Relaxed structures: R-3m NaInSe2(10-14) on I4/mmm Cs2HgO2(110)

4 cells of NaInSe2(10-14) on 3 of Cs2HgO2(110), with [1-210] along [1-1-1]; the film is strained by +3.8% and −1.6% in the plane and −0.2% along its normal. The learned potential PET-MAD placed the film on the substrate, for up to three pairs of terminations. DFT then relaxed up to 6 Å on each side of the interface, with the rest of the substrate held and the rest of the film rigid, and the same atoms of each slab alone.

The interface (36 Cs, 18 Hg, 32 In, 32 Na, 36 O and 64 Se atoms), relaxed in r2SCAN+rVV10:
218
Lattice="3.0814 7.2896 0 -15.4068 7.2896 0 0 0 53.76" pbc="T T F"
Cs -0.008 2.45 7.303
Cs -9.249 4.85 7.309
Cs -3.086 4.85 7.309
Cs -9.252 9.739 7.303
Cs -3.089 9.739 7.303
Cs -12.33 12.139 7.309
O -3.097 1.974 7.431
O -6.171 5.328 7.434
O -0.009 5.328 7.434
Hg -12.336 7.295 7.414
Hg -6.174 7.295 7.414
Hg -0.011 7.295 7.414
O -12.341 9.263 7.431
O -6.179 9.263 7.431
O -9.253 12.618 7.434
O -0.015 1.971 10.348
O -9.259 9.261 10.348
O -3.096 9.261 10.348
Hg -0.005 0.004 10.365
O -9.245 5.328 10.358
O -3.083 5.328 10.358
Hg -9.249 7.294 10.365
Hg -3.086 7.294 10.365
O -12.327 12.617 10.358
Cs -3.086 2.412 10.453
Cs -6.165 4.885 10.451
Cs -0.002 4.885 10.451
Cs -12.33 9.702 10.453
Cs -6.168 9.702 10.453
Cs -9.246 12.175 10.451
O -3.081 1.983 13.53
Cs 0 2.397 13.53
Cs -9.244 4.893 13.53
Cs -3.081 4.893 13.53
O -6.163 5.306 13.53
O 0 5.306 13.53
Hg -12.325 7.29 13.53
Hg -6.163 7.29 13.53
Hg 0 7.29 13.53
O -12.325 9.273 13.53
O -6.163 9.273 13.53
Cs -9.244 9.687 13.53
Cs -3.081 9.687 13.53
Cs -12.325 12.182 13.53
O -9.244 12.596 13.53
Hg 0 0 16.611
O 0 1.983 16.611
Cs -3.081 2.397 16.611
Cs -6.163 4.893 16.611
Cs 0 4.893 16.611
O -9.244 5.306 16.611
O -3.081 5.306 16.611
Hg -9.244 7.29 16.611
Hg -3.081 7.29 16.611
O -9.244 9.273 16.611
O -3.081 9.273 16.611
Cs -12.325 9.687 16.611
Cs -6.163 9.687 16.611
Cs -9.244 12.182 16.611
O -12.325 12.596 16.611
Cs 0.055 2.43 19.647
Cs -9.235 4.881 19.655
Cs -3.023 4.936 19.683
O -0.029 5.425 19.709
Hg -6.145 7.271 19.745
Hg 0.028 7.39 19.742
O -12.266 9.126 19.72
O -6.273 9.231 19.712
Cs -9.279 9.613 19.7
Cs -3.07 9.693 19.699
Cs -12.342 12.098 19.664
O -3.031 2.07 19.755
O -6.015 5.311 19.793
Hg -12.329 7.16 19.75
O -9.283 12.48 19.756
O -9.186 5.374 22.446
O -0.01 1.857 22.492
O -3.172 9.357 22.561
O -12.324 12.506 22.587
Hg -12.335 14.474 22.581
Cs 0.098 4.811 22.776
Cs -12.434 9.637 22.849
Cs -6.153 9.759 22.753
Cs -2.927 2.446 22.889
Cs -6.196 4.934 22.885
Cs -9.337 12.1 22.922
Hg -9.394 7.197 23.14
Hg -2.896 7.527 23.205
O -2.591 5.649 23.845
O -9.622 9.093 23.808
Se 0.33 6.778 25.867
Se -1.162 3.066 26.04
In -2.207 5.603 25.961
In -9.714 9.139 25.954
Na -15.222 7.499 26.113
Se -7.245 10.285 26.123
Se -8.721 6.533 26.151
Se -12.25 7.973 26.158
Se -10.737 11.746 26.244
Se -4.699 4.437 26.296
Se -3.127 8.239 26.33
Na -7.54 3.741 26.407
Na 1.695 4.021 26.352
Na -5.975 7.445 26.43
In -3.572 1.932 26.576
In -11.189 5.49 26.572
Se -2.164 5.598 28.943
Na -0.834 2.796 29.023
Na 0.681 6.407 28.995
Se -9.879 9.187 28.957
In -10.839 11.763 29.044
In -4.675 4.579 29.098
Na -8.537 6.404 29.097
Se -14.886 7.121 29.106
In -12.378 8.193 29.055
In -3.148 8.152 29.107
Na -7.024 10.001 29.078
Se -13.393 10.791 29.144
Se -3.656 1.924 29.172
Se -7.196 3.494 29.216
Se -11.379 5.553 29.171
Se -5.7 7.16 29.205
Se -4.699 4.552 31.877
Se -12.402 8.197 31.877
Se -3.158 8.197 31.877
Se -10.861 11.841 31.877
Na -3.383 1.697 31.957
Se -0.525 2.482 32.036
In -7.234 3.515 31.955
Na -11.086 5.342 31.957
Na -1.842 5.342 31.957
Se -8.229 6.127 32.036
Se 1.015 6.127 32.036
In -14.938 7.159 31.955
In -5.694 7.159 31.955
Na -9.546 8.987 31.957
Se -6.688 9.772 32.036
In -13.397 10.804 31.955
Se -7.245 3.57 34.738
Se -14.948 7.215 34.738
Se -5.705 7.215 34.738
Se -13.408 10.859 34.738
In -0.536 2.533 34.816
Na -4.388 4.36 34.818
In -8.24 6.177 34.816
In 1.004 6.177 34.816
Na -12.092 8.005 34.818
Na -2.848 8.005 34.818
In -6.699 9.822 34.816
Na -10.551 11.65 34.818
Se -3.072 1.5 34.898
Se -10.775 5.145 34.898
Se -1.531 5.145 34.898
Se -9.235 8.79 34.898
Se -0.547 2.588 37.599
Se -8.251 6.232 37.599
Se 0.993 6.232 37.599
Se -6.71 9.877 37.599
In -3.083 1.55 37.677
Na -6.935 3.378 37.679
In -10.786 5.195 37.677
In -1.542 5.195 37.677
Na -14.638 7.023 37.679
Na -5.394 7.023 37.679
In -9.245 8.84 37.677
Na -13.098 10.668 37.679
Se -4.077 4.163 37.759
Se -11.781 7.808 37.759
Se -2.537 7.808 37.759
Se -10.24 11.452 37.759
Se -3.094 1.606 40.461
Na -0.237 2.396 40.54
In -4.088 4.213 40.539
Se -10.797 5.25 40.461
Se -1.553 5.25 40.461
Na -7.941 6.041 40.54
Na 1.304 6.041 40.54
In -11.792 7.858 40.539
In -2.548 7.858 40.539
Se -9.257 8.895 40.461
Na -6.4 9.685 40.54
In -10.251 11.503 40.539
Se -6.624 3.181 40.62
Se -14.327 6.825 40.62
Se -5.083 6.825 40.62
Se -12.787 10.47 40.62
Se 0.043 2.189 43.341
Se -4.122 4.237 43.327
Se -7.66 5.834 43.341
Se 1.584 5.834 43.341
Se -11.825 7.882 43.327
Se -2.581 7.882 43.327
Se -6.12 9.479 43.341
Se -10.285 11.527 43.327
In -6.642 3.199 43.419
In -14.346 6.844 43.419
In -5.102 6.844 43.419
In -12.805 10.489 43.419
Na -2.815 1.391 43.465
Na -10.519 5.035 43.465
Na -1.275 5.035 43.465
Na -8.978 8.68 43.465
In -0.112 2.29 45.99
In -7.815 5.935 45.99
In 1.429 5.935 45.99
In -6.274 9.58 45.99
Se -6.796 3.288 46.18
Se -14.5 6.933 46.18
Se -5.256 6.933 46.18
Se -12.959 10.578 46.18
Na -3.855 4.051 46.274
Na -11.558 7.696 46.274
Na -2.314 7.696 46.274
Na -10.017 11.341 46.274
Se -2.495 1.182 46.462
Se -10.198 4.827 46.462
Se -0.954 4.827 46.462
Se -8.658 8.472 46.462

The strained slab of R-3m NaInSe2(10-14) alone (32 In, 32 Na and 64 Se atoms), relaxed in r2SCAN+rVV10:
128
Lattice="3.0814 7.2896 0 -15.4068 7.2896 0 0 0 33.6" pbc="T T F"
Se -1.161 2.919 6.585
Se -8.863 6.571 6.585
Se 0.383 6.562 6.59
Se -7.321 10.216 6.586
Na -7.501 3.706 6.776
Na -15.203 7.349 6.778
Na -5.961 7.35 6.775
Na -13.665 11 6.773
Se -4.556 4.47 6.872
Se -12.259 8.118 6.87
Se -3.012 8.112 6.869
Se -10.717 11.762 6.869
In -3.537 1.812 7.061
In -11.241 5.463 7.061
In -1.996 5.456 7.062
In -9.699 9.107 7.062
Na -0.825 2.71 9.581
In -4.703 4.55 9.628
Na -8.529 6.359 9.58
Na 0.716 6.355 9.582
In -12.407 8.196 9.629
In -3.162 8.191 9.629
Na -6.987 10.006 9.581
In -10.866 11.839 9.629
Se -3.687 1.913 9.71
Se -7.223 3.51 9.717
Se -11.39 5.561 9.71
Se -2.145 5.556 9.71
Se -14.927 7.157 9.717
Se -5.683 7.158 9.717
Se -9.847 9.204 9.711
Se -13.387 10.802 9.718
Se -4.723 4.563 12.43
Se -12.427 8.208 12.43
Se -3.183 8.208 12.43
Se -10.886 11.853 12.43
Na -3.407 1.709 12.51
In -7.259 3.526 12.508
Na -11.111 5.353 12.51
Na -1.867 5.354 12.51
In -14.962 7.171 12.508
In -5.718 7.171 12.508
Na -9.57 8.998 12.51
In -13.421 10.816 12.508
Se -0.55 2.493 12.59
Se -8.253 6.138 12.59
Se 0.991 6.138 12.59
Se -6.713 9.783 12.59
Se -7.27 3.581 15.291
Se -14.973 7.226 15.291
Se -5.729 7.226 15.291
Se -13.432 10.871 15.291
In -0.561 2.544 15.37
Na -4.413 4.371 15.371
In -8.264 6.189 15.37
In 0.98 6.189 15.37
Na -12.116 8.016 15.371
Na -2.872 8.016 15.371
In -6.724 9.833 15.37
Na -10.576 11.661 15.371
Se -3.096 1.511 15.451
Se -10.8 5.156 15.451
Se -1.556 5.156 15.451
Se -9.259 8.801 15.451
In -3.107 1.562 18.231
Se -0.572 2.599 18.153
Na -6.959 3.389 18.233
In -10.811 5.207 18.231
In -1.567 5.207 18.231
Se -8.275 6.244 18.153
Se 0.969 6.244 18.153
Na -14.663 7.034 18.233
Na -5.419 7.034 18.233
In -9.27 8.851 18.231
Se -6.735 9.889 18.153
Na -13.122 10.679 18.233
Se -4.102 4.174 18.312
Se -11.805 7.819 18.312
Se -2.561 7.819 18.312
Se -10.265 11.464 18.312
Se -3.118 1.617 21.014
Se -10.822 5.262 21.014
Se -1.578 5.262 21.014
Se -9.281 8.906 21.014
Na -0.262 2.407 21.094
In -4.113 4.224 21.092
Na -7.965 6.052 21.094
Na 1.279 6.052 21.094
In -11.816 7.869 21.092
In -2.572 7.869 21.092
Na -6.424 9.697 21.094
In -10.276 11.514 21.092
Se -6.648 3.192 21.174
Se -14.352 6.837 21.174
Se -5.108 6.837 21.174
Se -12.811 10.482 21.174
Se 0.019 2.2 23.894
Se -4.147 4.249 23.88
Se -7.685 5.845 23.894
Se 1.559 5.845 23.894
Se -11.85 7.894 23.88
Se -2.606 7.894 23.88
Se -6.144 9.49 23.894
Se -10.309 11.538 23.88
Na -2.84 1.402 24.018
In -6.667 3.211 23.972
Na -10.543 5.047 24.018
Na -1.299 5.047 24.018
In -14.37 6.855 23.972
In -5.126 6.855 23.972
Na -9.003 8.691 24.018
In -12.829 10.5 23.972
In -0.136 2.302 26.544
In -7.839 5.946 26.544
In 1.405 5.946 26.544
In -6.299 9.591 26.544
Se -6.821 3.3 26.734
Se -14.524 6.944 26.734
Se -5.28 6.944 26.734
Se -12.984 10.589 26.734
Na -3.879 4.062 26.828
Na -11.582 7.707 26.828
Na -2.338 7.707 26.828
Na -10.042 11.352 26.828
Se -2.519 1.194 27.015
Se -10.223 4.838 27.015
Se -0.979 4.838 27.015
Se -8.682 8.483 27.015
